Relaxed structures from a DFT study of V on Si's site at the coherent twin boundary on (111) in SiC (F-43m)

They can include metastable forms and reference structures, such as a clean host or a free molecule. Learned potentials proposed many of the starting structures, and made any amorphous part.

A guest at one site (C168Si167V, charge +1), relaxed in r2SCAN:
336
Lattice="9.2414 -5.3355 0 0 10.671 0 0 0 35.2273" pbc="T T T"
C 4.621 -2.668 1.878
C 7.702 -2.668 1.878
C 0.001 0 1.878
C 3.081 0 1.878
C 6.162 0 1.878
C 1.541 2.668 1.878
C 4.621 2.668 1.878
C 7.702 2.668 1.878
C 0.001 5.335 1.878
C 3.081 5.335 1.878
C 6.162 5.335 1.878
C 1.541 8.003 1.878
Si 6.162 -3.557 2.5
Si 1.541 -0.89 2.499
Si 4.621 -0.89 2.499
Si 7.702 -0.889 2.5
Si 0.001 1.778 2.499
Si 3.081 1.778 2.499
Si 6.162 1.778 2.499
Si 1.541 4.446 2.499
Si 4.622 4.446 2.499
Si 7.702 4.446 2.5
Si 0.001 7.114 2.5
Si 3.081 7.114 2.5
C 6.162 -3.557 4.393
C 1.541 -0.89 4.393
C 4.621 -0.89 4.393
C 7.701 -0.889 4.393
C 0 1.779 4.393
C 3.081 1.778 4.393
C 6.162 1.779 4.393
C 1.541 4.446 4.393
C 4.622 4.446 4.393
C 7.702 4.446 4.393
C 0.001 7.114 4.393
C 3.081 7.113 4.393
Si 7.702 -4.446 5.013
Si 3.081 -1.779 5.012
Si 6.161 -1.779 5.013
Si 1.541 0.889 5.011
Si 4.622 0.889 5.011
Si 7.702 0.889 5.013
Si 0 3.557 5.012
Si 3.081 3.557 5.011
Si 6.162 3.557 5.012
Si 1.541 6.225 5.013
Si 4.622 6.225 5.013
Si 0.001 8.892 5.013
C 7.702 -4.446 6.908
C 6.161 -1.779 6.908
C 1.54 0.889 6.906
C 4.622 0.889 6.906
C 7.702 0.89 6.908
C -0.001 3.558 6.907
C 3.081 3.557 6.906
C 6.163 3.558 6.907
C 1.54 6.225 6.908
C 4.622 6.225 6.908
C 0.001 8.892 6.908
C 3.081 8.891 6.907
Si 4.621 -2.668 7.533
Si 7.701 -2.668 7.533
Si 0 -0.001 7.529
Si 3.081 -0.003 7.525
Si 6.163 -0.001 7.529
Si 1.539 2.669 7.525
Si 4.624 2.669 7.525
Si 7.702 2.668 7.533
Si 0 5.336 7.533
Si 3.081 5.337 7.529
Si 6.162 5.336 7.533
Si 1.541 8.003 7.533
C 4.621 -2.669 9.433
C 7.701 -2.667 9.433
C 3.081 -0.003 9.428
C 6.163 -0.001 9.432
C 1.538 2.669 9.428
C 4.624 2.669 9.428
C 7.702 2.668 9.433
C 0 5.335 9.433
C 3.081 5.337 9.432
C 6.162 5.335 9.433
C 1.541 8.002 9.433
C -0.001 10.67 9.432
Si 1.542 0.89 10.026
Si 4.62 0.89 10.026
Si 3.081 3.555 10.026
Si 7.701 -4.444 10.054
Si 6.16 -1.78 10.054
Si 9.238 -1.776 10.052
Si 7.702 0.891 10.054
Si 6.166 3.559 10.052
Si 1.539 6.224 10.054
Si 4.623 6.224 10.054
Si 0.002 8.891 10.054
Si 3.081 8.887 10.052
C 7.701 -4.445 11.946
C 6.161 -1.78 11.946
C 9.237 -1.776 11.945
C 1.512 0.872 11.935
C 4.65 0.873 11.935
C 7.702 0.89 11.946
C 3.081 3.59 11.935
C 6.167 3.56 11.946
C 1.539 6.225 11.946
C 4.622 6.225 11.946
C 0.001 8.891 11.946
C 3.081 8.886 11.945
Si 6.161 -3.557 12.581
Si 9.221 -3.542 12.587
Si 4.618 -0.916 12.587
Si 7.696 -0.886 12.58
V 3.081 1.778 12.573
Si 6.182 1.794 12.587
Si 7.708 4.449 12.58
Si 1.517 4.457 12.587
Si 4.645 4.457 12.587
Si 0 7.114 12.581
Si 3.081 7.107 12.58
Si 1.543 9.755 12.587
C 6.161 -3.557 14.464
C 9.238 -3.557 14.466
C 4.623 -0.894 14.466
C 7.7 -0.889 14.464
C 3.081 1.778 14.493
C 6.166 1.779 14.466
C 1.538 4.449 14.466
C 4.624 4.449 14.466
C 7.703 4.447 14.464
C 0 7.114 14.464
C 3.081 7.112 14.464
C 1.539 9.777 14.466
Si 7.695 -2.665 15.102
Si 3.081 -0.028 15.104
Si 6.163 -0.002 15.101
Si 9.236 0.004 15.102
Si 1.517 2.681 15.104
Si 4.645 2.681 15.104
Si 7.708 2.67 15.102
Si 3.081 5.338 15.101
Si 6.167 5.339 15.102
Si 9.24 5.334 15.101
Si 1.54 7.996 15.102
Si 4.622 7.996 15.102
C 7.701 -2.668 16.98
C 0.001 0 16.979
C 3.081 -0.001 16.98
C 6.161 0 16.979
C 1.54 2.668 16.98
C 4.622 2.668 16.98
C 7.703 2.668 16.98
C -0.001 5.336 16.98
C 3.081 5.335 16.979
C 6.162 5.336 16.98
C 1.541 8.002 16.98
C 4.621 8.002 16.98
Si 7.702 -4.446 17.616
Si 6.161 -1.779 17.616
Si 9.238 -1.776 17.616
Si 1.539 0.888 17.615
Si 4.623 0.888 17.615
Si 7.701 0.89 17.616
Si 3.081 3.559 17.615
Si 6.166 3.559 17.616
Si 1.54 6.224 17.616
Si 4.622 6.224 17.616
Si 0.001 8.892 17.616
Si 3.081 8.887 17.616
C 7.702 -4.447 19.495
C 3.081 -1.779 19.495
C 6.161 -1.779 19.495
C 1.541 0.889 19.493
C 4.621 0.889 19.493
C 7.701 0.889 19.495
C 0.001 3.557 19.495
C 3.081 3.556 19.493
C 6.161 3.557 19.495
C 1.541 6.224 19.495
C 4.621 6.224 19.495
C 0.001 8.892 19.495
Si 6.161 -3.557 20.129
Si 1.541 -0.89 20.128
Si 4.621 -0.89 20.128
Si 7.701 -0.889 20.129
Si 0 1.778 20.128
Si 3.081 1.778 20.128
Si 6.161 1.778 20.128
Si 1.541 4.446 20.128
Si 4.621 4.446 20.128
Si 7.702 4.446 20.129
Si 0 7.114 20.129
Si 3.081 7.113 20.129
C 6.161 -3.557 22.009
C 1.541 -0.889 22.009
C 4.621 -0.889 22.009
C 7.702 -0.89 22.009
C 0.001 1.778 22.009
C 3.081 1.778 22.009
C 6.161 1.778 22.009
C 1.541 4.446 22.009
C 4.621 4.446 22.009
C 7.702 4.446 22.009
C 0.001 7.114 22.009
C 3.081 7.114 22.009
Si 4.621 -2.668 22.641
Si 7.702 -2.668 22.641
Si 0.001 0 22.641
Si 3.081 0 22.641
Si 6.161 0 22.641
Si 1.541 2.667 22.641
Si 4.621 2.667 22.641
Si 7.702 2.667 22.641
Si 0.001 5.335 22.641
Si 3.081 5.335 22.641
Si 6.161 5.335 22.641
Si 1.541 8.003 22.641
C 4.621 -2.668 24.523
C 7.702 -2.668 24.523
C 0.001 0 24.523
C 3.081 0 24.523
C 6.162 0 24.523
C 1.541 2.667 24.523
C 4.621 2.667 24.523
C 7.702 2.667 24.523
C 0.001 5.335 24.523
C 3.081 5.335 24.523
C 6.161 5.335 24.523
C 1.541 8.003 24.523
Si 7.702 -4.447 25.158
Si 3.081 -1.779 25.158
Si 6.162 -1.779 25.158
Si 1.541 0.889 25.158
Si 4.621 0.889 25.158
Si 7.702 0.889 25.158
Si 0.001 3.557 25.158
Si 3.081 3.557 25.158
Si 6.161 3.557 25.158
Si 1.541 6.224 25.158
Si 4.621 6.224 25.158
Si 0.001 8.892 25.158
C 7.702 -4.447 27.047
C 3.081 -1.779 27.047
C 6.162 -1.779 27.047
C 1.541 0.889 27.047
C 4.621 0.889 27.047
C 7.702 0.889 27.047
C 0.001 3.557 27.047
C 3.081 3.557 27.047
C 6.162 3.557 27.047
C 1.541 6.224 27.047
C 4.621 6.224 27.047
C 0.001 8.892 27.047
Si 4.621 -2.668 27.675
Si 7.702 -2.668 27.675
Si 0.001 0 27.675
Si 3.081 0 27.675
Si 6.162 0 27.675
Si 1.541 2.667 27.675
Si 4.621 2.667 27.675
Si 7.702 2.667 27.675
Si 0.001 5.335 27.675
Si 3.081 5.335 27.675
Si 6.162 5.335 27.675
Si 1.541 8.003 27.675
C 4.621 -2.668 29.56
C 7.702 -2.668 29.56
C 0.001 0 29.56
C 3.081 0 29.56
C 6.162 0 29.56
C 1.541 2.667 29.56
C 4.621 2.667 29.56
C 7.702 2.667 29.56
C 0.001 5.335 29.56
C 3.081 5.335 29.56
C 6.162 5.335 29.56
C 1.541 8.003 29.56
Si 6.162 -3.557 30.187
Si 1.541 -0.89 30.187
Si 4.621 -0.89 30.187
Si 7.702 -0.89 30.187
Si 0.001 1.778 30.187
Si 3.081 1.778 30.187
Si 6.162 1.778 30.187
Si 1.541 4.446 30.187
Si 4.621 4.446 30.187
Si 7.702 4.446 30.187
Si 0.001 7.114 30.187
Si 3.081 7.114 30.187
C 6.162 -3.557 32.075
C 1.541 -0.889 32.075
C 4.621 -0.889 32.075
C 7.702 -0.889 32.075
C 0.001 1.778 32.075
C 3.081 1.778 32.075
C 6.162 1.778 32.075
C 1.541 4.446 32.075
C 4.621 4.446 32.075
C 7.702 4.446 32.075
C 0.001 7.114 32.075
C 3.081 7.114 32.075
Si 7.702 -4.446 32.7
Si 3.081 -1.779 32.7
Si 6.162 -1.779 32.7
Si 1.541 0.889 32.7
Si 4.621 0.889 32.7
Si 7.702 0.889 32.7
Si 0.001 3.557 32.7
Si 3.081 3.557 32.7
Si 6.162 3.557 32.7
Si 1.541 6.225 32.7
Si 4.621 6.225 32.7
Si 0.001 8.892 32.7
C 7.702 -4.446 34.59
C 3.081 -1.779 34.59
C 6.162 -1.779 34.59
C 1.541 0.889 34.59
C 4.621 0.889 34.59
C 7.702 0.889 34.59
C 0.001 3.557 34.59
C 3.081 3.557 34.59
C 6.162 3.557 34.59
C 1.541 6.225 34.59
C 4.621 6.225 34.59
C 0.001 8.892 34.59
Si 4.621 -2.668 35.214
Si 7.702 -2.668 35.214
Si 0.001 0 35.214
Si 3.081 0 35.213
Si 6.162 0 35.213
Si 1.541 2.668 35.213
Si 4.621 2.668 35.213
Si 7.702 2.668 35.214
Si 0.001 5.335 35.214
Si 3.081 5.335 35.214
Si 6.162 5.335 35.214
Si 1.541 8.003 35.214

A guest at one site (C168Si167V, charge +1), relaxed in r2SCAN:
336
Lattice="9.2414 -5.3355 0 0 10.671 0 0 0 35.2273" pbc="T T T"
C 4.621 -2.668 1.878
C 7.702 -2.668 1.878
C 0.001 0 1.878
C 3.081 0 1.878
C 6.162 0 1.878
C 1.541 2.668 1.878
C 4.621 2.668 1.878
C 7.702 2.668 1.878
C 0.001 5.335 1.878
C 3.081 5.335 1.878
C 6.162 5.335 1.878
C 1.541 8.003 1.878
Si 6.162 -3.557 2.501
Si 1.541 -0.889 2.501
Si 4.621 -0.889 2.501
Si 7.702 -0.889 2.501
Si 0.001 1.778 2.501
Si 3.081 1.778 2.501
Si 6.162 1.778 2.501
Si 1.541 4.446 2.501
Si 4.621 4.446 2.501
Si 7.702 4.446 2.501
Si 0.001 7.114 2.501
Si 3.081 7.114 2.501
C 6.161 -3.557 4.393
C 1.541 -0.889 4.393
C 4.621 -0.889 4.393
C 7.702 -0.89 4.393
C 0.001 1.778 4.393
C 3.081 1.778 4.393
C 6.162 1.778 4.393
C 1.541 4.446 4.393
C 4.621 4.446 4.393
C 7.702 4.446 4.393
C 0.001 7.114 4.393
C 3.081 7.114 4.393
Si 7.702 -4.446 5.014
Si 3.081 -1.779 5.014
Si 6.161 -1.779 5.014
Si 1.541 0.889 5.014
Si 4.622 0.889 5.014
Si 7.702 0.889 5.014
Si 0.001 3.557 5.014
Si 3.081 3.557 5.014
Si 6.162 3.557 5.014
Si 1.541 6.224 5.014
Si 4.621 6.225 5.014
Si 0.001 8.892 5.014
C 7.702 -4.446 6.907
C 3.081 -1.779 6.907
C 6.161 -1.778 6.907
C 1.541 0.889 6.907
C 4.622 0.889 6.907
C 7.702 0.889 6.907
C 0.001 3.557 6.907
C 3.081 3.557 6.907
C 6.161 3.557 6.907
C 1.541 6.224 6.907
C 4.621 6.225 6.907
C 0.001 8.892 6.907
Si 4.622 -2.668 7.532
Si 7.702 -2.667 7.531
Si 0.001 0 7.53
Si 3.082 0 7.531
Si 6.162 0 7.533
Si 1.541 2.668 7.531
Si 4.621 2.668 7.532
Si 7.701 2.667 7.531
Si 0.001 5.335 7.532
Si 3.081 5.335 7.533
Si 6.161 5.335 7.531
Si 1.541 8.003 7.531
C 4.622 -2.668 9.432
C 7.701 -2.667 9.431
C 0.001 0 9.431
C 3.082 0 9.431
C 6.162 0 9.433
C 1.541 2.668 9.431
C 4.621 2.667 9.432
C 7.701 2.667 9.431
C 0.001 5.336 9.432
C 3.081 5.335 9.433
C 6.161 5.335 9.431
C 1.541 8.002 9.431
Si 7.7 -4.445 10.042
Si 3.082 -1.779 10.046
Si 1.543 0.89 10.042
Si 0.001 3.557 10.046
Si 6.161 3.557 10.046
Si 0.001 8.89 10.042
Si 6.161 -1.778 10.05
Si 4.622 0.889 10.05
Si 7.702 0.888 10.05
Si 3.082 3.557 10.05
Si 1.541 6.224 10.05
Si 4.62 6.225 10.05
C 7.699 -4.445 11.941
C 3.082 -1.779 11.944
C 6.161 -1.779 11.946
C 1.543 0.89 11.941
C 4.622 0.89 11.946
C 7.702 0.888 11.946
C 0.001 3.558 11.944
C 3.082 3.557 11.946
C 6.161 3.556 11.944
C 1.541 6.224 11.946
C 4.621 6.225 11.946
C 0.001 8.89 11.941
Si 1.539 -0.888 12.541
Si 0.001 1.776 12.541
Si 7.704 4.447 12.541
Si 6.157 -3.555 12.567
Si 4.622 -0.887 12.569
Si 7.7 -0.89 12.569
Si 3.085 1.781 12.567
Si 6.163 1.777 12.569
Si 1.543 4.446 12.569
Si 4.621 4.448 12.569
Si 0.001 7.109 12.567
Si 3.08 7.112 12.569
C 6.156 -3.554 14.461
C 1.568 -0.905 14.451
C 4.622 -0.888 14.462
C 7.7 -0.89 14.462
C 0.001 1.81 14.451
C 3.086 1.781 14.461
C 6.162 1.777 14.462
C 1.542 4.446 14.462
C 4.621 4.447 14.462
C 7.674 4.43 14.451
C 0.001 7.108 14.461
C 3.08 7.113 14.462
Si 4.615 -2.665 15.095
Si 7.678 -2.658 15.103
V 0.001 0 15.09
Si 3.102 0.016 15.103
Si 6.162 0 15.096
Si 7.705 2.641 15.103
Si 1.565 2.678 15.103
Si 4.627 2.671 15.095
Si 0.001 5.328 15.095
Si 3.081 5.335 15.096
Si 6.141 5.351 15.103
Si 1.538 7.977 15.103
C 4.62 -2.667 16.979
C 7.699 -2.665 16.981
C 0.001 0 17.01
C 3.085 0.001 16.981
C 6.161 0 16.979
C 1.543 2.671 16.981
C 4.623 2.668 16.979
C 7.7 2.664 16.981
C 0.001 5.334 16.979
C 3.081 5.335 16.979
C 6.157 5.336 16.981
C 1.542 7.999 16.981
Si 7.678 -4.433 17.62
Si 3.083 -1.78 17.616
Si 6.156 -1.775 17.617
Si 1.565 0.903 17.62
Si 4.627 0.892 17.617
Si 7.701 0.882 17.617
Si 0.001 3.559 17.616
Si 3.087 3.561 17.617
Si 6.16 3.556 17.616
Si 1.541 6.218 17.617
Si 4.615 6.227 17.617
Si 0.001 8.865 17.62
C 7.701 -4.446 19.496
C 3.081 -1.779 19.494
C 6.16 -1.778 19.496
C 1.542 0.89 19.496
C 4.622 0.89 19.496
C 7.702 0.888 19.496
C 0.001 3.556 19.494
C 3.082 3.557 19.496
C 6.162 3.557 19.494
C 1.541 6.223 19.496
C 4.62 6.225 19.496
C 0.001 8.891 19.496
Si 6.157 -3.555 20.132
Si 1.543 -0.891 20.13
Si 4.621 -0.889 20.131
Si 7.701 -0.89 20.131
Si 0.001 1.78 20.13
Si 3.085 1.781 20.132
Si 6.162 1.778 20.131
Si 1.541 4.445 20.131
Si 4.622 4.447 20.131
Si 7.7 4.445 20.13
Si 0.001 7.109 20.132
Si 3.08 7.114 20.131
C 6.162 -3.557 22.01
C 1.54 -0.889 22.009
C 4.621 -0.889 22.01
C 7.702 -0.89 22.01
C 0 1.778 22.009
C 3.081 1.778 22.01
C 6.162 1.778 22.01
C 1.541 4.446 22.01
C 4.621 4.446 22.01
C 7.702 4.446 22.009
C 0 7.114 22.01
C 3.081 7.114 22.01
Si 4.621 -2.668 22.644
Si 7.702 -2.668 22.643
Si 0 0 22.643
Si 3.081 0 22.644
Si 6.161 0 22.644
Si 1.541 2.668 22.644
Si 4.622 2.668 22.644
Si 7.702 2.667 22.643
Si 0 5.335 22.644
Si 3.081 5.335 22.644
Si 6.161 5.335 22.643
Si 1.541 8.003 22.644
C 4.621 -2.668 24.523
C 7.702 -2.668 24.523
C 0.001 0 24.523
C 3.081 0 24.523
C 6.161 0 24.523
C 1.541 2.667 24.523
C 4.621 2.667 24.523
C 7.702 2.668 24.523
C 0.001 5.335 24.523
C 3.081 5.335 24.523
C 6.162 5.335 24.523
C 1.541 8.003 24.523
Si 7.702 -4.447 25.16
Si 3.081 -1.779 25.16
Si 6.162 -1.779 25.16
Si 1.541 0.889 25.16
Si 4.621 0.889 25.16
Si 7.702 0.889 25.16
Si 0.001 3.557 25.16
Si 3.081 3.557 25.16
Si 6.161 3.557 25.16
Si 1.541 6.225 25.16
Si 4.621 6.224 25.16
Si 0.001 8.892 25.16
C 7.702 -4.447 27.048
C 3.081 -1.779 27.048
C 6.162 -1.779 27.048
C 1.541 0.889 27.048
C 4.621 0.889 27.048
C 7.702 0.889 27.048
C 0.001 3.557 27.048
C 3.081 3.557 27.048
C 6.161 3.557 27.048
C 1.541 6.225 27.048
C 4.621 6.224 27.048
C 0.001 8.892 27.048
Si 4.621 -2.668 27.677
Si 7.702 -2.668 27.677
Si 0.001 0 27.677
Si 3.081 0 27.677
Si 6.161 0 27.677
Si 1.541 2.668 27.677
Si 4.621 2.667 27.677
Si 7.702 2.668 27.677
Si 0.001 5.335 27.677
Si 3.081 5.335 27.677
Si 6.162 5.335 27.677
Si 1.541 8.003 27.677
C 4.621 -2.668 29.561
C 7.702 -2.668 29.561
C 0.001 0 29.561
C 3.081 0 29.561
C 6.161 0 29.561
C 1.541 2.667 29.561
C 4.621 2.667 29.561
C 7.702 2.668 29.561
C 0.001 5.335 29.561
C 3.081 5.335 29.561
C 6.162 5.335 29.561
C 1.541 8.003 29.561
Si 6.162 -3.557 30.19
Si 1.541 -0.89 30.19
Si 4.621 -0.89 30.19
Si 7.702 -0.89 30.19
Si 0.001 1.778 30.19
Si 3.081 1.778 30.19
Si 6.162 1.778 30.19
Si 1.541 4.446 30.19
Si 4.621 4.446 30.19
Si 7.702 4.446 30.19
Si 0.001 7.114 30.19
Si 3.081 7.114 30.19
C 6.162 -3.557 32.076
C 1.541 -0.889 32.076
C 4.621 -0.889 32.076
C 7.702 -0.889 32.076
C 0.001 1.778 32.076
C 3.081 1.778 32.076
C 6.162 1.778 32.076
C 1.541 4.446 32.076
C 4.621 4.446 32.076
C 7.702 4.446 32.076
C 0.001 7.114 32.076
C 3.081 7.114 32.076
Si 7.702 -4.446 32.703
Si 3.081 -1.779 32.703
Si 6.162 -1.779 32.703
Si 1.541 0.889 32.703
Si 4.621 0.889 32.703
Si 7.702 0.889 32.703
Si 0.001 3.557 32.703
Si 3.081 3.557 32.703
Si 6.162 3.557 32.703
Si 1.541 6.225 32.703
Si 4.621 6.225 32.703
Si 0.001 8.892 32.703
C 7.702 -4.446 34.59
C 3.081 -1.779 34.59
C 6.162 -1.779 34.59
C 1.541 0.889 34.59
C 4.621 0.889 34.59
C 7.702 0.889 34.59
C 0.001 3.557 34.59
C 3.081 3.557 34.59
C 6.162 3.557 34.59
C 1.541 6.225 34.59
C 4.621 6.225 34.59
C 0.001 8.892 34.59
Si 4.621 -2.668 35.216
Si 7.702 -2.668 35.216
Si 0.001 0 35.216
Si 3.081 0 35.216
Si 6.162 0 35.216
Si 1.541 2.668 35.216
Si 4.621 2.668 35.216
Si 7.702 2.668 35.216
Si 0.001 5.335 35.216
Si 3.081 5.335 35.216
Si 6.162 5.335 35.216
Si 1.541 8.003 35.216
